Relaxed structures: Pm-3m SrTiO3(100) on Cmcm Sr3Sn2O7(100)

2 cells of SrTiO3(100) on 1 of Sr3Sn2O7(100), with [01-1] along [001]; the film is strained by +4.9% and +3.5% in the plane and −2.0% along its normal. The learned potential PET-MAD placed the film on the substrate, for up to three pairs of terminations. DFT then relaxed up to 6 Å on each side of the interface, with the rest of the substrate held and the rest of the film rigid, and the same atoms of each slab alone.

The interface (58 O, 8 Sn, 22 Sr and 10 Ti atoms), relaxed in r2SCAN+rVV10:
98
Lattice="5.7091 0 0 0 5.7909 0 0 0 50.4" pbc="T T F"
O 1.438 1.78 6.542
O 4.27 4.007 6.542
Sr 4.271 1.554 6.762
Sr 1.43 4.234 6.764
O 5.701 0.005 8.286
O 2.845 5.782 8.3
Sn 1.426 1.437 8.54
Sn 4.282 4.35 8.541
O 0.005 2.9 8.851
O 2.86 2.887 8.858
O 1.421 1.052 10.56
Sr 4.281 1.466 10.571
Sr 1.431 4.325 10.569
O 4.282 4.738 10.56
O 0 2.896 12.281
O 2.854 2.896 12.281
Sn 1.427 1.442 12.576
Sn 4.282 4.349 12.576
O 0 0 12.819
O 2.854 0 12.819
Sr 4.282 1.51 14.392
Sr 1.427 4.281 14.392
O 1.427 1.758 14.603
O 4.282 4.033 14.603
O 4.282 1.137 16.775
O 1.427 4.654 16.775
Sr 1.427 1.386 16.986
Sr 4.282 4.405 16.986
O 0 2.896 18.559
O 2.854 2.896 18.559
Sn 4.282 1.453 18.801
Sn 1.427 4.338 18.801
O 0 0 19.097
O 2.854 0 19.097
Sr 1.487 1.435 20.831
O 4.225 1.829 20.816
O 1.37 3.963 20.817
Sr 4.341 4.357 20.832
O 0.168 0.198 22.587
O 3.021 5.593 22.586
Sn 4.248 1.456 22.822
Sn 1.393 4.334 22.822
O 2.612 2.681 23.084
O 5.465 3.111 23.085
O 4.327 1.149 24.839
O 1.474 4.644 24.839
Sr 1.251 1.444 24.858
Sr 4.106 4.349 24.86
O 2.854 2.85 26.587
O 0 2.942 26.585
Ti 4.043 1.429 26.725
Ti 1.188 4.364 26.725
O 2.812 0.062 26.889
O 5.666 5.73 26.887
Sr 1.228 1.478 28.631
O 4.333 1.624 28.616
O 1.476 4.168 28.616
Sr 4.082 4.317 28.631
O 2.832 0.064 30.46
Ti 4.067 1.47 30.514
Ti 1.212 4.324 30.514
O 5.686 5.728 30.461
O 0.003 2.91 30.58
O 2.857 2.881 30.579
Sr 1.387 1.449 32.425
O 4.241 1.449 32.425
O 1.387 4.344 32.425
Sr 4.241 4.344 32.425
O 2.814 0.001 34.336
O 5.669 0.001 34.336
Ti 4.241 1.449 34.336
O 2.814 2.897 34.336
O 5.669 2.897 34.336
Ti 1.387 4.344 34.336
Sr 1.387 1.449 36.248
O 4.241 1.449 36.248
O 1.387 4.344 36.248
Sr 4.241 4.344 36.248
O 2.814 0.001 38.159
O 5.669 0.001 38.159
Ti 4.241 1.449 38.159
O 2.814 2.897 38.159
O 5.669 2.897 38.159
Ti 1.387 4.344 38.159
Sr 1.461 1.448 39.978
O 4.185 1.448 40.049
O 1.33 4.343 40.049
Sr 4.316 4.344 39.978
O 5.672 0.043 41.964
Ti 4.409 1.447 42.02
O 2.818 2.938 41.964
O 5.672 2.854 41.965
Ti 1.554 4.343 42.02
O 2.817 5.749 41.965
Sr 1.561 1.454 43.603
Sr 4.415 4.349 43.603
O 4.138 1.443 43.86
O 1.284 4.338 43.86

The strained slab of Pm-3m SrTiO3(100) alone (30 O, 10 Sr and 10 Ti atoms), relaxed in r2SCAN+rVV10:
50
Lattice="5.7091 0 0 0 5.7909 0 0 0 30.24" pbc="T T F"
O 2.915 0.065 6.574
Ti 4.075 1.46 6.634
O 0.057 2.949 6.562
O 2.912 2.85 6.563
Ti 1.221 4.34 6.634
O 0.06 5.734 6.575
Sr 1.278 1.448 8.303
Sr 4.132 4.356 8.304
O 4.345 1.463 8.434
O 1.49 4.333 8.434
O 2.853 0.06 10.339
O 5.707 5.737 10.339
Ti 4.071 1.457 10.357
O 0.029 2.92 10.352
O 2.883 2.877 10.352
Ti 1.217 4.341 10.357
Sr 1.397 1.451 12.25
O 4.252 1.451 12.25
O 1.397 4.347 12.25
Sr 4.252 4.347 12.25
O 2.825 0.004 14.161
O 5.679 0.004 14.161
Ti 4.252 1.451 14.161
O 2.825 2.899 14.161
O 5.679 2.899 14.161
Ti 1.397 4.347 14.161
Sr 1.397 1.451 16.073
O 4.252 1.451 16.073
O 1.397 4.347 16.073
Sr 4.252 4.347 16.073
O 2.825 0.004 17.984
O 5.679 0.004 17.984
Ti 4.252 1.451 17.984
O 2.825 2.899 17.984
O 5.679 2.899 17.984
Ti 1.397 4.347 17.984
Sr 1.472 1.451 19.803
Sr 4.327 4.346 19.803
O 4.195 1.45 19.874
O 1.341 4.346 19.874
O 5.683 0.045 21.789
Ti 4.42 1.45 21.845
O 2.828 2.941 21.789
O 5.683 2.856 21.791
Ti 1.565 4.345 21.845
O 2.828 5.752 21.791
Sr 1.571 1.456 23.428
Sr 4.426 4.352 23.428
O 4.149 1.445 23.685
O 1.294 4.34 23.685

The interface (58 O, 8 Sn, 22 Sr and 10 Ti atoms), relaxed in r2SCAN+rVV10:
98
Lattice="5.7091 0 0 0 5.7909 0 0 0 51.2" pbc="T T F"
O 1.438 1.78 6.771
O 4.27 4.007 6.771
Sr 4.271 1.554 6.991
Sr 1.43 4.234 6.993
O 5.701 0.005 8.515
O 2.845 5.782 8.528
Sn 1.426 1.437 8.769
Sn 4.282 4.35 8.77
O 0.005 2.9 9.079
O 2.86 2.887 9.087
O 1.421 1.052 10.789
Sr 4.281 1.466 10.8
Sr 1.431 4.325 10.798
O 4.282 4.738 10.789
O 0 2.896 12.51
O 2.854 2.896 12.51
Sn 1.427 1.442 12.805
Sn 4.282 4.349 12.805
O 0 0 13.048
O 2.854 0 13.048
Sr 4.282 1.51 14.62
Sr 1.427 4.281 14.62
O 1.427 1.758 14.832
O 4.282 4.033 14.832
O 4.282 1.137 17.004
O 1.427 4.654 17.004
Sr 1.427 1.386 17.215
Sr 4.282 4.405 17.215
O 0 2.896 18.788
O 2.854 2.896 18.788
Sn 4.282 1.453 19.03
Sn 1.427 4.338 19.03
O 0 0 19.326
O 2.854 0 19.326
Sr 1.47 1.437 21.044
O 4.24 1.824 21.046
O 1.386 3.967 21.046
Sr 4.324 4.355 21.045
O 0.105 0.129 22.794
O 2.959 5.663 22.794
Sn 4.255 1.458 23.066
Sn 1.401 4.334 23.066
O 2.689 2.753 23.278
O 5.544 3.039 23.277
Sr 1.314 1.371 24.875
Sr 4.17 4.422 24.875
O 4.309 1.172 25.093
O 1.454 4.621 25.092
O 1.489 1.602 27.278
O 4.346 4.191 27.278
Sr 4.141 1.494 27.502
Sr 1.285 4.302 27.502
O 5.702 0.05 29.14
O 2.848 5.742 29.138
Ti 1.241 1.459 29.161
Ti 4.096 4.337 29.161
O 2.851 2.942 29.271
O 5.705 2.851 29.272
O 1.472 1.396 31.098
O 4.326 4.395 31.098
Sr 4.198 1.443 31.157
Sr 1.343 4.366 31.157
O 2.844 0.003 32.995
O 5.699 0.003 32.995
Ti 1.417 1.451 32.995
O 2.844 2.899 32.995
O 5.699 2.899 32.995
Ti 4.271 4.346 32.995
O 1.417 1.451 34.907
Sr 4.271 1.451 34.907
Sr 1.417 4.346 34.907
O 4.271 4.346 34.907
O 2.844 0.003 36.819
O 5.699 0.003 36.819
Ti 1.417 1.451 36.819
O 2.844 2.899 36.819
O 5.699 2.899 36.819
Ti 4.271 4.346 36.819
O 1.417 1.451 38.73
Sr 4.271 1.451 38.73
Sr 1.417 4.346 38.73
O 4.271 4.346 38.73
O 0.034 0.035 40.629
Ti 1.245 1.464 40.617
O 0.034 2.852 40.633
O 2.888 2.93 40.629
Ti 4.1 4.359 40.617
O 2.888 5.748 40.633
O 1.473 1.403 42.546
O 4.327 4.299 42.546
Sr 4.213 1.565 42.679
Sr 1.359 4.461 42.679
Ti 1.413 1.645 44.347
Ti 4.267 4.541 44.347
O 0.035 2.817 44.409
O 2.803 2.829 44.435
O 2.89 5.713 44.409
O 5.658 5.724 44.435

The strained slab of Pm-3m SrTiO3(100) alone (30 O, 10 Sr and 10 Ti atoms), relaxed in r2SCAN+rVV10:
50
Lattice="5.7091 0 0 0 5.7909 0 0 0 30.24" pbc="T T F"
O 1.29 1.554 6.548
O 4.403 4.45 6.548
Sr 4.346 1.261 6.798
Sr 1.346 4.156 6.798
Ti 1.426 1.278 8.391
O 2.883 2.89 8.39
Ti 4.267 4.174 8.391
O 2.81 5.786 8.39
O 0.029 0.013 8.501
O 5.664 2.908 8.501
Sr 4.272 1.375 10.43
O 1.46 1.504 10.351
Sr 1.42 4.271 10.429
O 4.233 4.4 10.351
O 2.846 0.005 12.247
O 5.701 0.005 12.247
Ti 1.419 1.453 12.247
O 2.846 2.901 12.247
O 5.701 2.901 12.247
Ti 4.274 4.349 12.247
O 1.419 1.453 14.159
Sr 4.274 1.453 14.159
Sr 1.419 4.349 14.159
O 4.274 4.349 14.159
O 2.846 0.005 16.07
O 5.701 0.005 16.07
Ti 1.419 1.453 16.07
O 2.846 2.901 16.07
O 5.701 2.901 16.07
Ti 4.274 4.349 16.07
O 1.419 1.453 17.982
Sr 4.274 1.453 17.982
Sr 1.419 4.349 17.982
O 4.274 4.349 17.982
O 0.036 0.037 19.881
Ti 1.248 1.466 19.869
O 0.036 2.855 19.884
O 2.89 2.932 19.881
Ti 4.102 4.362 19.869
O 2.891 5.75 19.884
O 1.475 1.406 21.797
O 4.33 4.301 21.797
Sr 4.216 1.568 21.931
Sr 1.361 4.463 21.931
Ti 1.415 1.648 23.599
Ti 4.27 4.543 23.599
O 0.038 2.82 23.66
O 2.806 2.831 23.686
O 2.892 5.715 23.66
O 5.66 5.727 23.686
